Relaxed crystal structures

MgFe2O(PO4)2 (Pnma), relaxed in r2SCAN+U:
{"group": "Pnma", "cell": {"a": 14.08, "b": 6.247, "c": 7.242}, "sites": [["Mg", "4c", 0.2234, 0.25, 0.0729], ["Fe", "4a", 0, 0, 0], ["Fe", "4c", 0.1187, 0.25, 0.6408], ["P", "4c", 0.3066, 0.25, 0.6159], ["P", "4c", 0.4239, 0.25, 0.1319], ["O", "4c", 0.0004, 0.25, 0.5119], ["O", "4c", 0.0537, 0.25, 0.8708], ["O", "4c", 0.2353, 0.25, 0.4559], ["O", "4c", 0.2468, 0.25, 0.7953], ["O", "4c", 0.4718, 0.25, 0.3248], ["O", "8d", 0.1342, 0.5398, 0.1098], ["O", "8d", 0.145, 0.5615, 0.618]]}

ZnCoFe4O8 (F-43m), relaxed in r2SCAN+U:
{"group": "F-43m", "cell": {"a": 8.453}, "sites": [["Zn", "4a", 0, 0, 0], ["Co", "4c", 0.25, 0.25, 0.25], ["Fe", "16e", 0.6248, 0.6248, 0.6248], ["O", "16e", 0.3848, 0.3848, 0.3848], ["O", "16e", 0.8652, 0.8652, 0.8652]]}

ZnCoFe4O8 (R3m), relaxed in r2SCAN+U:
{"group": "R3m", "cell": {"a": 5.968, "c": 14.542}, "sites": [["Zn", "3a", 0, 0, 0], ["Fe", "3a", 0, 0, 0.2443], ["Co", "3a", 0, 0, 0.6224], ["Fe", "9b", 0.8353, 0.1647, 0.788], ["O", "3a", 0, 0, 0.3773], ["O", "9b", 0.5065, 0.4935, 0.8671], ["O", "3a", 0, 0, 0.864], ["O", "9b", 0.1557, 0.8443, 0.712]]}

Li4Fe3AlO8 (R-3m), relaxed in r2SCAN+U:
{"group": "R-3m", "cell": {"a": 5.842, "c": 14.414}, "sites": [["Li", "3a", 0, 0, 0], ["Li", "9e", 0.5, 0, 0], ["Fe", "9d", 0.5, 0, 0.5], ["Al", "3b", 0, 0, 0.5], ["O", "6c", 0, 0, 0.2442], ["O", "18h", 0.1598, 0.8402, 0.5746]]}

CuFe2V3O12 (P-1), relaxed in r2SCAN+U:
{"group": "P-1", "cell": {"a": 6.628, "b": 8.057, "c": 9.736, "alpha": 106.57, "beta": 102.49, "gamma": 102.08}, "sites": [["Cu", "2i", 0.2516, 0.2366, 0.2451], ["Fe", "2i", 0.1209, 0.5679, 0.3901], ["Fe", "2i", 0.4489, 0.2914, 0.9884], ["V", "2i", 0.0905, 0.7768, 0.1109], ["V", "2i", 0.265, 0.832, 0.7303], ["V", "2i", 0.3825, 0.4043, 0.6681], ["O", "2i", -0.0002, 0.7166, 0.7245], ["O", "2i", 0.0811, 0.658, 0.2308], ["O", "2i", 0.1609, 0.2804, 0.014], ["O", "2i", 0.167, 0.4779, 0.5865], ["O", "2i", 0.1628, 0.0006, 0.2133], ["O", "2i", 0.2699, 0.7355, 0.0131], ["O", "2i", 0.2621, 0.8029, 0.5533], ["O", "2i", 0.3144, 0.0492, 0.8246], ["O", "2i", 0.3411, 0.198, 0.5767], ["O", "2i", 0.3686, 0.4814, 0.3522], ["O", "2i", 0.4229, 0.4392, 0.859], ["O", "2i", 0.5, 0.2311, 0.1864]]}

CuFe2V3O12 (P-1), relaxed in r2SCAN+U:
{"group": "P-1", "cell": {"a": 6.618, "b": 8.042, "c": 9.474, "alpha": 96.71, "beta": 107.4, "gamma": 101.66}, "sites": [["Fe", "2i", 0.7444, 0.6848, 0.4026], ["Cu", "2i", 0.4723, 0.9134, 0.2479], ["Fe", "2i", 0.9528, 0.2996, 0.0074], ["V", "2i", 0.0009, 0.9987, 0.2584], ["V", "2i", 0.1931, 0.6024, 0.3384], ["V", "2i", 0.5076, 0.2945, 0.1157], ["O", "2i", 0.6195, 0.4835, 0.244], ["O", "2i", 0.2483, 0.447, 0.4326], ["O", "2i", 0.0443, 0.7115, 0.4117], ["O", "2i", 0.1593, 0.1066, 0.4248], ["O", "2i", 0.4502, 0.7407, 0.3595], ["O", "2i", 0.7499, 0.8824, 0.2766], ["O", "2i", 0.531, 0.1293, 0.2135], ["O", "2i", 0.1721, 0.8827, 0.1871], ["O", "2i", 0.3544, 0.7157, 0.0112], ["O", "2i", 0.2395, 0.2742, 0.0154], ["O", "2i", 0.9463, 0.1427, 0.1512], ["O", "2i", 0.0591, 0.5257, 0.1467]]}

Li4Fe3AlO8 (P-4m2), relaxed in r2SCAN+U:
{"group": "P-4m2", "cell": {"a": 3.995, "c": 8.757}, "sites": [["Al", "1a", 0, 0, 0], ["Fe", "1c", 0.5, 0.5, 0.5], ["Fe", "2g", 0, 0.5, 0.244], ["Li", "1d", 0, 0, 0.5], ["Li", "1b", 0.5, 0.5, 0], ["Li", "2g", 0, 0.5, 0.7696], ["O", "2e", 0, 0, 0.2129], ["O", "2f", 0.5, 0.5, 0.2666], ["O", "2g", 0, 0.5, 0.0119], ["O", "2g", 0, 0.5, 0.4758]]}

Li4Fe3AlO8 (P-4m2), relaxed in HSE06:
{"group": "P-4m2", "cell": {"a": 3.975, "c": 8.81}, "sites": [["Al", "1a", 0, 0, 0], ["Fe", "1c", 0.5, 0.5, 0.5], ["Fe", "2g", 0, 0.5, 0.2438], ["Li", "1d", 0, 0, 0.5], ["Li", "1b", 0.5, 0.5, 0], ["Li", "2g", 0, 0.5, 0.7726], ["O", "2e", 0, 0, 0.2113], ["O", "2f", 0.5, 0.5, 0.268], ["O", "2g", 0, 0.5, 0.0131], ["O", "2g", 0, 0.5, 0.4733]]}

Li4Fe3AlO8 (R-3m), relaxed in HSE06:
{"group": "R-3m", "cell": {"a": 5.824, "c": 14.415}, "sites": [["Li", "3a", 0, 0, 0], ["Li", "9e", 0.5, 0, 0], ["Fe", "9d", 0.5, 0, 0.5], ["Al", "3b", 0, 0, 0.5], ["O", "6c", 0, 0, 0.2436], ["O", "18h", 0.1602, 0.8398, 0.5743]]}
